Relaxed structures from a DFT study of CH3CH(CH3)NCCHN adsorbed on Al/Co-terminated CoAl(110)

They can include metastable forms and reference structures, such as a clean host or a free molecule. Learned potentials proposed many of the starting structures, and made any amorphous part.

A slab (Al32C5Co32H8N2), relaxed in rev-vdW-DF2 with the first 32 atoms held:
79
Lattice="9.8332 0 0 -3.2777 9.2708 0 0 0 25" pbc="T T F"
Al 0 0 6
Co 2.458 0 6
Al 4.917 0 6
Co 7.375 0 6
Co -0.819 2.318 6
Al 1.639 2.318 6
Co 4.097 2.318 6
Al 6.555 2.318 6
Al -1.639 4.635 6
Co 0.819 4.635 6
Al 3.278 4.635 6
Co 5.736 4.635 6
Co -2.458 6.953 6
Al 0 6.953 6
Co 2.458 6.953 6
Al 4.917 6.953 6
Co 0.819 1.159 8.007
Al 3.278 1.159 8.007
Co 5.736 1.159 8.007
Al 8.194 1.159 8.007
Al 0 3.477 8.007
Co 2.458 3.477 8.007
Al 4.917 3.477 8.007
Co 7.375 3.477 8.007
Co -0.819 5.794 8.007
Al 1.639 5.794 8.007
Co 4.097 5.794 8.007
Al 6.555 5.794 8.007
Al -1.639 8.112 8.007
Co 0.819 8.112 8.007
Al 3.278 8.112 8.007
Co 5.736 8.112 8.007
Al -0.003 0.007 9.976
Co 2.469 0.003 9.974
Co 7.366 0.001 9.992
Al 1.646 2.319 10.017
Co 4.107 2.316 9.992
Al 6.552 2.304 10.021
Co 8.998 2.325 10.033
Al -1.625 4.649 10.021
Co 0.806 4.645 10.041
Al 3.287 4.634 9.989
Co 5.776 4.625 10.044
Al 0.004 6.95 10.028
Co 2.451 6.948 10.001
Al 4.901 6.95 10.005
Co 7.377 6.937 10.025
Al 1.637 9.261 9.997
Co 0.893 1.054 11.907
Co 5.701 1.108 11.917
Co 2.533 3.497 11.921
Co 4.06 5.757 11.922
Co 0.844 8.125 11.938
Co 5.741 8.159 11.876
Co 7.409 3.49 12.016
Al -1.599 8.1 12.021
Al 3.294 1.168 12.146
Al 0.168 3.418 12.133
Al 4.944 3.469 12.133
Co -0.797 5.719 12.103
Al 8.159 1.059 12.172
Al 1.653 5.797 12.164
Al 6.413 5.892 12.168
Al 3.293 8.075 12.158
N 8.701 2.521 13.257
C 8.141 4.743 13.447
N 7.68 5.999 13.671
C 7.971 3.443 13.975
H -2.203 7.774 14.73
H 7.298 3.17 14.795
H 0.132 6.925 14.887
C -2.025 6.708 14.971
H 5.707 6.338 15.41
C -0.639 6.551 15.578
H -0.419 5.496 15.805
C 6.688 6.233 15.897
H 6.83 5.178 16.177
H -0.576 7.124 16.514
H 6.687 6.832 16.819

A slab (Al32C5Co32H8N2), relaxed in rev-vdW-DF2 with the first 32 atoms held:
79
Lattice="9.8332 0 0 -3.2777 9.2708 0 0 0 25" pbc="T T F"
Al 0 0 6
Co 2.458 0 6
Al 4.917 0 6
Co 7.375 0 6
Co -0.819 2.318 6
Al 1.639 2.318 6
Co 4.097 2.318 6
Al 6.555 2.318 6
Al -1.639 4.635 6
Co 0.819 4.635 6
Al 3.278 4.635 6
Co 5.736 4.635 6
Co -2.458 6.953 6
Al 0 6.953 6
Co 2.458 6.953 6
Al 4.917 6.953 6
Co 0.819 1.159 8.007
Al 3.278 1.159 8.007
Co 5.736 1.159 8.007
Al 8.194 1.159 8.007
Al 0 3.477 8.007
Co 2.458 3.477 8.007
Al 4.917 3.477 8.007
Co 7.375 3.477 8.007
Co -0.819 5.794 8.007
Al 1.639 5.794 8.007
Co 4.097 5.794 8.007
Al 6.555 5.794 8.007
Al -1.639 8.112 8.007
Co 0.819 8.112 8.007
Al 3.278 8.112 8.007
Co 5.736 8.112 8.007
Al 0.016 0.016 10.02
Co 2.445 0.01 10.039
Al 4.927 -0.001 9.989
Al 1.644 2.315 10.027
Co 4.09 2.313 10.001
Al 6.541 2.312 10.006
Co 9.015 2.3 10.033
Co 0.829 4.639 9.974
Al 3.276 4.625 9.997
Co 5.727 4.635 9.991
Al 8.19 4.642 9.976
Al 4.912 6.939 10.018
Al 0.008 6.956 10.013
Co 2.468 6.951 9.992
Co 7.358 6.962 10.029
Co 4.138 9.261 10.046
Co 5.702 1.123 11.924
Co 2.483 3.489 11.938
Co 7.377 3.516 11.879
Co -0.739 5.694 11.899
Co 4.064 5.745 11.915
Co 0.893 8.133 11.921
Al 0.042 3.465 12.017
Co 5.767 8.127 12.01
Co 0.845 1.09 12.11
Al 1.659 5.805 12.145
Al -1.471 8.056 12.128
Al 3.303 8.107 12.134
Al 3.295 1.161 12.166
Al 8.056 1.254 12.196
Al 4.929 3.441 12.155
Al 6.522 5.695 12.156
N 7.064 7.152 13.251
C 9.764 0.103 13.43
N 9.313 1.346 13.734
C 6.33 8.072 13.965
H -0.501 4 14.746
H 5.659 7.802 14.789
H 1.648 2.608 14.943
H 7.751 3.193 14.883
C -0.377 1.858 15.128
C -1.055 3.211 15.28
H 1.56 0.904 15.459
C 1.085 1.89 15.562
H 8.912 1.12 15.751
H -1.092 3.489 16.343
H 1.156 2.202 16.614

A slab (Al32C5Co32H8N2), relaxed in rev-vdW-DF2 with the first 32 atoms held:
79
Lattice="9.8332 0 0 -3.2777 9.2708 0 0 0 25" pbc="T T F"
Al 0 0 6
Co 2.458 0 6
Al 4.917 0 6
Co 7.375 0 6
Co -0.819 2.318 6
Al 1.639 2.318 6
Co 4.097 2.318 6
Al 6.555 2.318 6
Al -1.639 4.635 6
Co 0.819 4.635 6
Al 3.278 4.635 6
Co 5.736 4.635 6
Co -2.458 6.953 6
Al 0 6.953 6
Co 2.458 6.953 6
Al 4.917 6.953 6
Co 0.819 1.159 8.007
Al 3.278 1.159 8.007
Co 5.736 1.159 8.007
Al 8.194 1.159 8.007
Al 0 3.477 8.007
Co 2.458 3.477 8.007
Al 4.917 3.477 8.007
Co 7.375 3.477 8.007
Co -0.819 5.794 8.007
Al 1.639 5.794 8.007
Co 4.097 5.794 8.007
Al 6.555 5.794 8.007
Al -1.639 8.112 8.007
Co 0.819 8.112 8.007
Al 3.278 8.112 8.007
Co 5.736 8.112 8.007
Al 0.014 0.007 9.999
Co 7.384 0.008 9.994
Co -0.81 2.316 9.994
Al 1.646 2.305 10.012
Co 4.107 2.334 10.028
Al 6.569 2.332 10.007
Co 0.803 4.612 9.982
Al 3.257 4.63 10.001
Co 5.691 4.639 10.046
Al 8.173 4.63 9.974
Co -2.458 6.958 9.996
Co 2.469 6.955 10.021
Al 4.922 6.958 10.028
Co -0.796 9.26 10.012
Al 1.641 9.265 10.021
Al 0.002 6.967 10.051
Co 0.832 1.144 11.937
Co 5.746 1.198 11.896
Co 7.41 3.522 11.93
Co -0.935 5.722 11.91
Co 5.796 8.164 11.927
Co 2.477 3.505 12.002
Al 1.417 5.726 12.014
Co 4.032 5.775 12.007
Al 3.277 1.181 12.104
Al 8.205 1.205 12.132
Al 6.511 5.818 12.115
Al -1.593 8.094 12.132
Co 0.865 8.197 12.057
Al 3.38 8.191 12.088
Al 0.008 3.436 12.155
Al 5.063 3.408 12.31
N 3.699 4.265 13.297
C 2.581 6.328 13.442
N 2.25 7.717 13.578
C 3.577 5.466 13.979
H 5.165 0.143 14.68
H 4.271 5.68 14.8
C 2.115 8.358 14.91
H 0.014 7.834 15.096
H 4.272 8.646 15.114
C 0.943 7.75 15.678
C 3.414 8.309 15.717
H 1.123 6.683 15.884
H 3.621 7.296 16.091
H 0.806 8.266 16.639
H 3.328 8.972 16.591

A slab (Al32C5Co32H8N2), relaxed in rev-vdW-DF2 with the first 32 atoms held:
79
Lattice="9.8332 0 0 -3.2777 9.2708 0 0 0 25" pbc="T T F"
Al 0 0 6
Co 2.458 0 6
Al 4.917 0 6
Co 7.375 0 6
Co -0.819 2.318 6
Al 1.639 2.318 6
Co 4.097 2.318 6
Al 6.555 2.318 6
Al -1.639 4.635 6
Co 0.819 4.635 6
Al 3.278 4.635 6
Co 5.736 4.635 6
Co -2.458 6.953 6
Al 0 6.953 6
Co 2.458 6.953 6
Al 4.917 6.953 6
Co 0.819 1.159 8.007
Al 3.278 1.159 8.007
Co 5.736 1.159 8.007
Al 8.194 1.159 8.007
Al 0 3.477 8.007
Co 2.458 3.477 8.007
Al 4.917 3.477 8.007
Co 7.375 3.477 8.007
Co -0.819 5.794 8.007
Al 1.639 5.794 8.007
Co 4.097 5.794 8.007
Al 6.555 5.794 8.007
Al -1.639 8.112 8.007
Co 0.819 8.112 8.007
Al 3.278 8.112 8.007
Co 5.736 8.112 8.007
Co 2.475 0.003 10.025
Co 7.363 0.012 10.032
Al 9.825 0 9.976
Co -0.823 2.326 9.992
Al 1.637 2.333 10.005
Co 4.12 2.283 10.045
Al 6.567 2.325 10.021
Al -1.63 4.64 9.996
Co 0.822 4.643 10.001
Al 3.282 4.627 9.989
Co 5.741 4.627 9.992
Al 4.918 6.945 10.017
Co 7.375 6.942 9.974
Al 0.005 6.95 10.028
Co 2.445 6.963 10.041
Al 1.631 9.253 10.021
Co 0.777 1.138 11.876
Co 2.481 3.524 11.922
Co 7.412 3.526 11.917
Co 4.103 5.716 11.921
Co -0.823 5.766 11.937
Co 5.859 8.077 11.907
Co 5.735 1.122 12.016
Al -1.615 8.078 12.02
Al 4.933 3.453 12.133
Al 6.552 5.776 12.146
Al 3.389 7.972 12.132
Co 0.899 8.116 12.102
Al 8.277 1.226 12.172
Al 3.138 1.26 12.169
Al 0.04 3.474 12.158
Al 1.642 5.78 12.164
N 7.08 0.226 13.257
C 4.798 0.013 13.446
N 3.46 0.03 13.671
C 5.968 0.606 13.976
H -1.51 8.772 14.731
H 6 1.331 14.796
H 0.043 6.831 14.873
C -0.443 8.944 14.971
H 2.514 1.779 15.423
C 0.152 7.678 15.569
H 1.222 7.806 15.794
C 2.927 0.881 15.904
H 3.973 1.081 16.185
H -0.369 7.428 16.505
H 2.36 0.683 16.826

A slab (Al32C5Co32H8N2), relaxed in rev-vdW-DF2 with the first 32 atoms held:
79
Lattice="9.8332 0 0 -3.2777 9.2708 0 0 0 25" pbc="T T F"
Al 0 0 6
Co 2.458 0 6
Al 4.917 0 6
Co 7.375 0 6
Co -0.819 2.318 6
Al 1.639 2.318 6
Co 4.097 2.318 6
Al 6.555 2.318 6
Al -1.639 4.635 6
Co 0.819 4.635 6
Al 3.278 4.635 6
Co 5.736 4.635 6
Co -2.458 6.953 6
Al 0 6.953 6
Co 2.458 6.953 6
Al 4.917 6.953 6
Co 0.819 1.159 8.007
Al 3.278 1.159 8.007
Co 5.736 1.159 8.007
Al 8.194 1.159 8.007
Al 0 3.477 8.007
Co 2.458 3.477 8.007
Al 4.917 3.477 8.007
Co 7.375 3.477 8.007
Co -0.819 5.794 8.007
Al 1.639 5.794 8.007
Co 4.097 5.794 8.007
Al 6.555 5.794 8.007
Al -1.639 8.112 8.007
Co 0.819 8.112 8.007
Al 3.278 8.112 8.007
Co 5.736 8.112 8.007
Al 0.011 0.008 10.021
Co 2.455 0.008 9.992
Al 4.914 0.016 10.005
Co -0.815 2.309 9.992
Al 1.648 2.322 9.997
Co 4.099 2.326 10.001
Al 6.56 2.31 9.989
Co 0.82 4.624 9.974
Al 3.282 4.632 10.028
Co 5.723 4.646 10.041
Al 8.196 4.628 10.017
Al 4.909 6.935 10.021
Al -0.008 6.954 9.976
Co 2.474 6.957 10.025
Co 7.363 6.966 10.033
Co 4.12 9.236 10.044
Co 0.856 1.208 11.916
Co 5.758 1.206 11.922
Co 2.454 3.449 11.938
Co 7.38 3.399 11.921
Co -0.696 5.76 11.907
Co 0.776 8.091 11.876
Al 1.663 5.76 12.02
Co 5.734 8.076 12.016
Al 8.21 1.135 12.133
Al -0.003 3.458 12.146
Al 6.667 5.655 12.133
Co 4.176 5.798 12.103
Al 3.317 1.157 12.158
Al 4.919 3.462 12.164
Al -1.557 8.179 12.172
Al 3.138 8.213 12.167
N 7.078 7.18 13.258
C 4.796 6.969 13.446
N 3.458 6.983 13.67
C 5.965 7.561 13.976
H 1.77 6.429 14.726
H 5.998 8.286 14.796
H 3.365 4.525 14.895
C 2.832 6.627 14.97
H 2.46 8.729 15.397
C 3.45 5.38 15.584
H 4.515 5.535 15.816
C 2.893 7.846 15.89
H 3.933 8.075 16.171
H 2.928 5.128 16.518
H 2.328 7.646 16.812
